Relaxed structures: R-3c Ti2O3(0001) on P21/c Co2Al9(001)

5 cells of Ti2O3(0001) on 3 of Co2Al9(001), with [10-10] along [110]; the film is strained by +3.0% and −1.1% in the plane and −1.0% along its normal. The learned potential PET-MAD placed the film on the substrate, for up to three pairs of terminations. DFT then relaxed up to 6 Å on each side of the interface, with the rest of the substrate held and the rest of the film rigid, and the same atoms of each slab alone.

The interface (81 Al, 18 Co, 90 O and 60 Ti atoms), relaxed in r2SCAN+rVV10:
249
Lattice="6.127 6.2156 0 -12.2539 6.2156 0 0 0 38.4" pbc="T T F"
Al -0.085 0.466 6.619
Al -6.212 6.682 6.619
Al -0.085 6.682 6.619
Al -1.37 3.06 6.699
Al -9.776 7.983 6.727
Al -3.649 7.984 6.727
Al 2.478 7.983 6.727
Al -7.497 9.276 6.699
Al -1.37 9.276 6.699
Al -4.976 4.339 6.794
Al 1.151 4.339 6.794
Al -4.976 10.555 6.794
Al -8.636 5.468 7.175
Al -2.509 5.468 7.175
Al 3.618 5.468 7.175
Co 0.536 2.356 8.014
Co -5.591 8.572 8.014
Co 0.536 8.572 8.014
Al -1.591 1.359 8.753
Al -10.78 6.437 8.789
Al -4.653 6.437 8.789
Al 1.474 6.437 8.789
Al -7.718 7.575 8.753
Al -1.591 7.575 8.753
Al -3.484 3.346 8.952
Al 2.643 3.346 8.952
Al -6.603 4.42 8.97
Al -0.476 4.42 8.97
Al -3.484 9.562 8.952
Al -6.603 10.636 8.97
Co -8.678 5.492 9.599
Co -2.551 5.492 9.599
Co 3.576 5.492 9.599
Al 0.484 2.414 10.548
Al -5.643 8.63 10.548
Al 0.484 8.63 10.548
Al -4.502 4.986 11.008
Al 1.625 4.986 11.008
Al -6.902 6.21 10.962
Al -0.775 6.21 10.962
Al 5.352 6.21 10.962
Al -9.307 7.426 10.954
Al -3.18 7.426 10.954
Al 2.947 7.426 10.954
Al -4.502 11.202 11.008
Al -2.048 3.813 11.303
Al -8.175 10.029 11.303
Al -2.048 10.029 11.303
Co -11.273 6.946 12.344
Co -5.146 6.946 12.344
Co 0.981 6.946 12.344
Al -1.126 1.725 12.947
Al -4.207 2.885 12.876
Al 1.881 2.903 12.935
Al -1.07 8.028 12.948
Al -4.193 9.078 12.941
Al -7.207 8.015 13
Al -9.263 5.94 13.135
Al 3.015 5.943 13.137
Al -6.085 4.829 13.238
Al 0.011 4.89 13.244
Al -3.053 5.961 13.191
Al -6.039 11.019 13.234
Co -2.103 10.039 13.721
Co -2.115 3.8 13.768
Co -8.181 10.057 13.791
Al -11.275 6.936 14.775
Al -5.219 7.003 14.757
Al 0.877 6.947 14.885
Al -2.872 1.938 15.062
Al -7.73 5.809 15.142
Al -2.749 8.072 15.097
Al -8.942 8.234 15.122
Al -0.38 3.062 15.184
Al -4.188 4.245 15.226
Al 2.203 4.361 15.198
Al 4.597 5.813 15.165
Al -3.903 10.52 15.374
Al -1.667 5.456 15.46
Al -0.584 9.516 15.519
Al -6.612 9.594 15.771
Co 1.317 2.519 16.613
Co -4.73 8.456 16.664
Co 1.329 8.575 16.856
Al 0.498 4.96 16.964
Al -3.605 6.296 16.975
Al -0.447 0.983 17.247
Al 2.792 6.524 17.161
Al -9.815 6.821 17.202
Al -6.453 6.933 17.236
Al -0.816 7.385 17.263
Al -2.663 3.26 17.436
Co 4.702 5.016 17.439
Co -8.109 5.265 17.401
Al -2.73 9.246 17.554
Al -5.153 10.633 17.872
Al 2.754 3.709 18.012
Co -1.543 5.205 18.009
Al -6.267 3.954 18.062
Ti 0.06 3.322 19.04
Ti 1.418 8.29 19.344
Ti -3.491 7.189 19.419
Ti -8.369 5.801 19.529
Ti -7.274 10.947 19.572
O 1.947 3.743 19.832
O -5.96 3.493 19.896
O -5.348 11.092 19.862
O -1.07 4.755 19.953
O -9.61 7.157 20.031
O -0.313 1.718 20.061
O -3.044 2.51 20.053
O 0.927 6.668 20.115
O -3.987 5.496 20.182
O 3.765 6.016 20.228
O -6.682 6.227 20.201
O -4.716 8.403 20.224
O -7.64 9.174 20.171
O -1.854 7.484 20.279
O -2.729 10.371 20.276
Ti -2.693 4.252 21.008
Ti -11.276 6.709 20.996
Ti 2.151 5.432 21.073
Ti -6.393 7.951 21.098
Ti -0.686 6.244 21.241
Ti -9.276 8.756 21.238
Ti -1.454 9.172 21.156
Ti -1.828 1.367 21.271
Ti -5.516 5.087 21.346
Ti -4.33 10.011 21.329
O 1.378 2.055 22.304
O -1.591 3.048 22.307
O -4.287 3.81 22.29
O 3.286 4.225 22.327
O 0.59 5.04 22.28
O -10.177 5.528 22.325
O 5.53 6.266 22.277
O 2.607 7.031 22.336
O -7.991 7.566 22.325
O -0.301 7.997 22.321
O -7.139 4.543 22.394
O -2.267 5.764 22.369
O -5.263 6.745 22.383
O -3.055 8.819 22.383
O -5.958 9.544 22.351
Ti 0.137 3.354 23.302
Ti -8.433 5.858 23.31
Ti -3.523 7.087 23.324
Ti 1.387 8.314 23.298
Ti -7.223 10.826 23.302
Ti -2.707 4.227 23.608
Ti 2.204 5.452 23.605
Ti -11.296 6.707 23.592
Ti -6.394 7.952 23.636
Ti -1.477 9.199 23.651
O -0.243 1.808 24.581
O -3.194 2.524 24.597
O -5.895 3.278 24.598
O 1.707 3.767 24.597
O -0.993 4.521 24.598
O -3.919 5.538 24.581
O 3.908 5.764 24.598
O -6.871 6.253 24.597
O 0.982 6.781 24.581
O -9.571 7.007 24.598
O -1.969 7.496 24.597
O -4.67 8.25 24.598
O -7.596 9.267 24.581
O -2.694 10.51 24.581
O -5.645 11.226 24.597
Ti -1.908 1.292 25.569
Ti -5.585 5.021 25.569
Ti -0.683 6.264 25.569
Ti -9.261 8.751 25.569
Ti -4.359 9.994 25.569
Ti 0.154 3.385 25.887
Ti -8.423 5.871 25.887
Ti -3.522 7.114 25.887
Ti 1.38 8.358 25.887
Ti -7.198 10.844 25.887
O 1.442 2.148 26.858
O -1.509 2.866 26.874
O -4.439 3.879 26.86
O 3.392 4.109 26.874
O -7.136 4.634 26.858
O 0.463 5.122 26.86
O -10.087 5.352 26.874
O -2.234 5.877 26.858
O 5.364 6.365 26.86
O -5.185 6.595 26.874
O 2.667 7.12 26.858
O -8.115 7.609 26.86
O -0.284 7.838 26.874
O -3.214 8.852 26.86
O -5.91 9.606 26.858
Ti -2.71 4.181 27.858
Ti 2.191 5.424 27.858
Ti -11.288 6.668 27.858
Ti -6.386 7.911 27.858
Ti -1.485 9.154 27.858
Ti -1.906 1.31 28.149
Ti -5.582 5.039 28.149
Ti -0.681 6.282 28.149
Ti -9.258 8.768 28.149
Ti -4.357 10.011 28.149
O -3.17 2.587 29.105
O 1.731 3.831 29.105
O -6.847 6.317 29.105
O -1.945 7.56 29.105
O -5.621 11.289 29.105
O -0.198 1.654 29.158
O -6.031 3.322 29.165
O -1.13 4.566 29.165
O -3.875 5.384 29.158
O 3.772 5.809 29.165
O 1.027 6.627 29.158
O -9.707 7.052 29.165
O -4.806 8.295 29.165
O -7.551 9.113 29.158
O -2.649 10.356 29.158
Ti 0.137 3.397 30.235
Ti -8.441 5.884 30.235
Ti -3.539 7.127 30.235
Ti 1.362 8.37 30.235
Ti -7.216 10.856 30.235
Ti -2.773 4.165 30.377
Ti 2.128 5.408 30.377
Ti -11.351 6.652 30.377
Ti -6.449 7.895 30.377
Ti -1.548 9.138 30.377
O 1.256 2.168 31.392
O -1.492 2.973 31.375
O -4.422 3.721 31.44
O 3.41 4.216 31.375
O -7.322 4.654 31.392
O 0.479 4.964 31.44
O -10.069 5.459 31.375
O -2.42 5.897 31.392
O 5.381 6.207 31.44
O -5.168 6.702 31.375
O 2.481 7.14 31.392
O -8.098 7.451 31.44
O -0.266 7.945 31.375
O -3.197 8.694 31.44
O -6.096 9.627 31.392
Ti -1.94 1.294 31.869
Ti -5.617 5.023 31.869
Ti -0.715 6.266 31.869
Ti -9.293 8.752 31.869
Ti -4.391 9.995 31.869

The strained slab of R-3c Ti2O3(0001) alone (90 O and 60 Ti atoms), relaxed in r2SCAN+rVV10:
150
Lattice="6.127 6.2156 0 -12.2539 6.2156 0 0 0 25.6" pbc="T T F"
Ti 0.128 3.342 6.671
Ti -8.449 5.829 6.672
Ti -3.548 7.072 6.672
Ti 1.353 8.315 6.672
Ti -7.224 10.802 6.672
O -0.299 1.62 7.136
O -3.041 2.467 7.127
O -5.981 3.417 7.134
O 1.86 3.71 7.128
O -1.079 4.66 7.134
O -3.975 5.35 7.137
O 3.822 5.903 7.135
O -6.717 6.197 7.128
O 0.927 6.593 7.137
O -9.657 7.146 7.135
O -1.816 7.44 7.127
O -4.755 8.389 7.134
O -7.651 9.079 7.136
O -2.749 10.323 7.137
O -5.492 11.169 7.127
Ti -2.711 4.162 8.157
Ti 2.19 5.405 8.158
Ti -11.289 6.649 8.158
Ti -6.387 7.892 8.158
Ti -1.485 9.135 8.158
Ti -1.895 1.276 8.332
Ti -5.571 5.004 8.332
Ti -0.67 6.247 8.332
Ti -9.247 8.734 8.332
Ti -4.346 9.976 8.332
O 1.379 2.022 9.414
O -1.597 2.975 9.41
O -4.314 3.799 9.395
O 3.305 4.218 9.41
O -7.198 4.508 9.414
O 0.587 5.042 9.395
O -10.174 5.461 9.41
O -2.297 5.752 9.414
O 5.489 6.285 9.395
O -5.273 6.705 9.409
O 2.605 6.995 9.414
O -7.991 7.528 9.395
O -0.371 7.948 9.409
O -3.089 8.771 9.395
O -5.973 9.481 9.414
Ti 0.13 3.324 10.368
Ti -8.448 5.81 10.368
Ti -3.546 7.053 10.368
Ti 1.355 8.296 10.368
Ti -7.222 10.783 10.368
Ti -2.725 4.189 10.699
Ti 2.176 5.432 10.699
Ti -11.303 6.675 10.699
Ti -6.402 7.918 10.699
Ti -1.5 9.161 10.699
O -0.259 1.775 11.652
O -3.21 2.491 11.668
O -5.911 3.245 11.669
O 1.691 3.734 11.668
O -1.009 4.488 11.669
O -3.935 5.505 11.652
O 3.892 5.731 11.669
O -6.887 6.22 11.668
O 0.966 6.748 11.652
O -9.587 6.974 11.669
O -1.985 7.463 11.668
O -4.685 8.217 11.669
O -7.611 9.234 11.652
O -2.71 10.477 11.652
O -5.661 11.193 11.668
Ti -1.924 1.259 12.641
Ti -5.6 4.988 12.641
Ti -0.699 6.231 12.641
Ti -9.277 8.717 12.641
Ti -4.375 9.961 12.641
Ti 0.139 3.352 12.959
Ti -8.439 5.838 12.959
Ti -3.538 7.081 12.959
Ti 1.364 8.325 12.959
Ti -7.214 10.811 12.959
O 1.426 2.115 13.929
O -1.525 2.833 13.945
O -4.455 3.846 13.931
O 3.377 4.076 13.945
O -7.152 4.601 13.929
O 0.447 5.089 13.931
O -10.103 5.319 13.945
O -2.25 5.844 13.929
O 5.348 6.332 13.931
O -5.201 6.562 13.945
O 2.652 7.087 13.929
O -8.131 7.575 13.931
O -0.3 7.805 13.945
O -3.23 8.819 13.931
O -5.926 9.573 13.929
Ti -2.726 4.148 14.93
Ti 2.175 5.391 14.93
Ti -11.304 6.634 14.93
Ti -6.402 7.878 14.93
Ti -1.501 9.121 14.93
Ti -1.922 1.276 15.22
Ti -5.598 5.006 15.22
Ti -0.696 6.249 15.22
Ti -9.274 8.735 15.22
Ti -4.372 9.978 15.22
O -0.214 1.621 16.23
O -3.186 2.554 16.177
O -6.047 3.289 16.236
O 1.715 3.797 16.177
O -1.145 4.532 16.236
O -3.89 5.351 16.23
O 3.756 5.775 16.236
O -6.862 6.284 16.177
O 1.011 6.594 16.23
O -9.723 7.019 16.236
O -1.961 7.527 16.177
O -4.822 8.262 16.236
O -7.567 9.08 16.23
O -2.665 10.323 16.23
O -5.637 11.256 16.177
Ti 0.121 3.364 17.306
Ti -8.457 5.85 17.306
Ti -3.555 7.093 17.306
Ti 1.346 8.337 17.306
Ti -7.232 10.823 17.306
Ti -2.789 4.132 17.448
Ti 2.112 5.375 17.448
Ti -11.367 6.618 17.448
Ti -6.465 7.862 17.448
Ti -1.564 9.105 17.448
O -1.507 2.94 18.446
O 3.394 4.183 18.446
O -10.085 5.426 18.446
O -5.184 6.669 18.446
O -0.282 7.912 18.446
O 1.24 2.135 18.463
O -4.438 3.688 18.512
O -7.338 4.621 18.463
O 0.463 4.931 18.512
O -2.436 5.864 18.463
O 5.365 6.174 18.512
O 2.465 7.107 18.463
O -8.114 7.418 18.512
O -3.213 8.661 18.512
O -6.112 9.593 18.463
Ti -1.956 1.261 18.941
Ti -5.633 4.99 18.941
Ti -0.731 6.233 18.941
Ti -9.309 8.719 18.941
Ti -4.407 9.962 18.941

The interface (81 Al, 18 Co, 90 O and 60 Ti atoms), relaxed in r2SCAN+rVV10:
249
Lattice="6.127 6.2156 0 -12.2539 6.2156 0 0 0 40.32" pbc="T T F"
Co 0.541 2.336 7.24
Co -5.586 8.552 7.24
Co 0.541 8.552 7.24
Al -1.216 0.927 7.378
Al -10.347 6.771 7.432
Al -4.22 6.771 7.432
Al 1.907 6.771 7.432
Al -7.343 7.142 7.378
Al -1.216 7.142 7.378
Al -3.817 3.698 7.664
Al 2.31 3.698 7.664
Al -7 4.049 7.673
Al -0.873 4.049 7.673
Al -3.817 9.914 7.664
Al -7 10.265 7.673
Co -8.653 5.516 8.45
Co -2.526 5.516 8.45
Co 3.601 5.515 8.45
Al 0.497 2.427 9.524
Al -5.63 8.642 9.524
Al 0.497 8.642 9.524
Al -4.465 5.065 9.941
Al 1.662 5.065 9.941
Al -6.923 6.162 9.898
Al -0.796 6.162 9.898
Al 5.331 6.162 9.898
Al -9.256 7.463 9.865
Al -3.129 7.463 9.865
Al 2.998 7.463 9.865
Al -4.465 11.28 9.941
Al -2.103 3.788 10.228
Al -8.23 10.004 10.228
Al -2.102 10.004 10.228
Co -11.268 6.945 11.259
Co -5.141 6.945 11.259
Co 0.986 6.945 11.259
Al -1.112 1.821 11.774
Al -4.219 2.89 11.813
Al 1.908 2.89 11.813
Al -7.239 8.037 11.774
Al -1.112 8.037 11.774
Al -4.219 9.106 11.813
Al -6.147 4.902 12.135
Al -0.02 4.902 12.135
Al -9.164 5.996 12.125
Al -3.037 5.996 12.125
Al 3.09 5.996 12.125
Al -6.147 11.118 12.135
Co -2.125 3.838 12.669
Co -8.252 10.053 12.669
Co -2.125 10.053 12.669
Al -11.338 6.916 13.714
Al -5.208 6.906 13.736
Al 0.914 6.909 13.705
Al -2.769 1.875 14.011
Al -8.895 8.11 14.02
Al -2.784 8.109 14.022
Al -0.385 3.084 14.082
Al -4.098 4.291 14.06
Al 2.016 4.288 14.081
Al -6.5 9.306 14.069
Al -0.389 9.299 14.064
Al -4.095 10.506 14.084
Al -7.775 5.521 14.465
Al -1.661 5.503 14.469
Al 4.468 5.498 14.473
Co 1.392 8.584 15.403
Co 1.39 2.366 15.458
Co -4.733 8.598 15.471
Al -0.653 1.264 16.092
Al 2.319 6.433 16.115
Al -9.936 6.454 16.08
Al -0.651 7.477 16.075
Al -6.823 7.564 16.094
Al -2.624 3.282 16.249
Al -5.704 4.451 16.242
Al -3.765 6.51 16.151
Al 0.399 4.395 16.316
Al -8.75 9.52 16.258
Al -2.59 9.495 16.285
Al -5.737 10.642 16.294
Co -1.716 5.433 16.906
Co 4.411 5.434 16.922
Co -7.837 5.468 16.921
Al 1.365 8.544 17.835
Al 1.297 2.284 17.932
Al -4.752 8.583 17.958
Al -2.274 1.175 18.218
Al -3.644 4.881 18.312
Al -5.952 6.133 18.265
Al -8.448 7.444 18.256
Al -3.6 11.114 18.273
Al 2.552 4.79 18.398
Al 0.196 6.083 18.352
Al -2.157 7.416 18.357
Al -5.987 12.206 18.447
Al -1.137 3.603 18.471
Al -7.124 3.688 18.478
Al -7.283 9.806 18.569
Ti -9.503 8.932 20.523
Ti -4.735 10.184 20.57
Ti -2.211 1.52 20.837
Ti -5.864 5.167 20.8
Ti -1.004 6.41 20.78
O -0.49 1.817 21.432
O 1.565 3.986 21.392
O 3.493 6.032 21.434
O -7.061 6.454 21.425
O -9.99 7.268 21.398
O -5.105 8.495 21.407
O -3.027 10.521 21.418
O -3.439 2.803 21.453
O -6.345 3.493 21.458
O -1.421 4.719 21.466
O -4.148 5.546 21.45
O 0.681 6.793 21.472
O -2.178 7.746 21.46
O -7.874 9.251 21.453
O -5.856 11.463 21.452
Ti -8.775 6.013 22.336
Ti -0.089 3.532 22.375
Ti -3.85 7.28 22.365
Ti 1.05 8.486 22.409
Ti -7.521 10.966 22.379
Ti -11.551 6.851 22.54
Ti -3 4.372 22.627
Ti 1.887 5.564 22.556
Ti -6.671 8.12 22.559
Ti -1.841 9.363 22.566
O 0.984 2.334 23.635
O -1.727 3.145 23.633
O 3.159 4.414 23.644
O -7.62 4.829 23.625
O -10.313 5.661 23.636
O -2.704 6.076 23.645
O 5.178 6.349 23.635
O -5.415 6.889 23.634
O 2.204 7.313 23.637
O -8.305 7.581 23.631
O -6.378 9.781 23.642
O -4.634 3.872 23.662
O 0.282 5.105 23.664
O -0.529 8.146 23.653
O -3.419 8.833 23.657
Ti -2.199 1.427 24.598
Ti -5.891 5.182 24.605
Ti -0.972 6.422 24.608
Ti -9.547 8.89 24.601
Ti -4.654 10.154 24.61
Ti -0.148 3.549 24.927
Ti -8.73 6.03 24.911
Ti -3.834 7.268 24.931
Ti 1.075 8.515 24.934
Ti -7.5 11.002 24.917
O -0.636 1.849 25.9
O -3.337 2.603 25.9
O -6.263 3.619 25.884
O 1.565 3.846 25.9
O -1.361 4.863 25.884
O -4.313 5.578 25.9
O 3.54 6.106 25.884
O -7.013 6.332 25.9
O 0.589 6.821 25.9
O -9.939 7.349 25.884
O -2.112 7.575 25.9
O -5.038 8.592 25.884
O -7.989 9.308 25.9
O -3.087 10.551 25.9
O -5.788 11.305 25.9
Ti -3.027 4.346 26.872
Ti 1.875 5.589 26.872
Ti -11.604 6.832 26.872
Ti -6.703 8.076 26.872
Ti -1.801 9.319 26.872
Ti -2.189 1.467 27.19
Ti -5.865 5.196 27.19
Ti -0.964 6.439 27.19
Ti -9.541 8.926 27.19
Ti -4.64 10.169 27.19
O 1.049 2.191 28.177
O -1.881 3.204 28.162
O -4.578 3.959 28.16
O 3.021 4.447 28.162
O -7.529 4.677 28.177
O 0.324 5.202 28.16
O -10.459 5.691 28.162
O -2.627 5.92 28.177
O 5.226 6.445 28.16
O -5.557 6.934 28.162
O 2.274 7.163 28.177
O -8.254 7.688 28.16
O -0.656 8.177 28.162
O -3.352 8.931 28.16
O -6.304 9.65 28.177
Ti -0.152 3.506 29.161
Ti -8.73 5.992 29.161
Ti -3.828 7.236 29.161
Ti 1.073 8.479 29.161
Ti -7.505 10.965 29.161
Ti -3.024 4.364 29.451
Ti 1.878 5.607 29.451
Ti -11.602 6.85 29.451
Ti -6.7 8.093 29.451
Ti -1.799 9.336 29.451
O -0.612 1.913 30.408
O -4.289 5.642 30.408
O 0.613 6.885 30.408
O -7.965 9.371 30.408
O -3.063 10.614 30.408
O -3.473 2.647 30.468
O -6.218 3.466 30.461
O 1.429 3.891 30.468
O -1.317 4.709 30.461
O 3.585 5.952 30.461
O -7.149 6.377 30.468
O -9.894 7.195 30.461
O -2.248 7.62 30.468
O -4.993 8.438 30.461
O -5.924 11.349 30.468
Ti -2.207 1.479 31.537
Ti -5.883 5.209 31.537
Ti -0.982 6.452 31.537
Ti -9.559 8.938 31.537
Ti -4.658 10.181 31.537
Ti -0.215 3.49 31.68
Ti -8.793 5.977 31.68
Ti -3.891 7.22 31.68
Ti 1.01 8.463 31.68
Ti -7.568 10.949 31.68
O 1.067 2.298 32.677
O -1.864 3.046 32.743
O -4.764 3.979 32.694
O 3.037 4.289 32.743
O -7.511 4.784 32.677
O 0.138 5.222 32.694
O -10.442 5.533 32.743
O -2.61 6.027 32.677
O 5.039 6.465 32.694
O -5.54 6.776 32.743
O 2.292 7.27 32.677
O -8.44 7.708 32.694
O -0.639 8.019 32.743
O -3.538 8.951 32.694
O -6.286 9.757 32.677
Ti -3.059 4.348 33.172
Ti 1.843 5.591 33.172
Ti -11.636 6.834 33.172
Ti -6.735 8.077 33.172
Ti -1.833 9.32 33.172
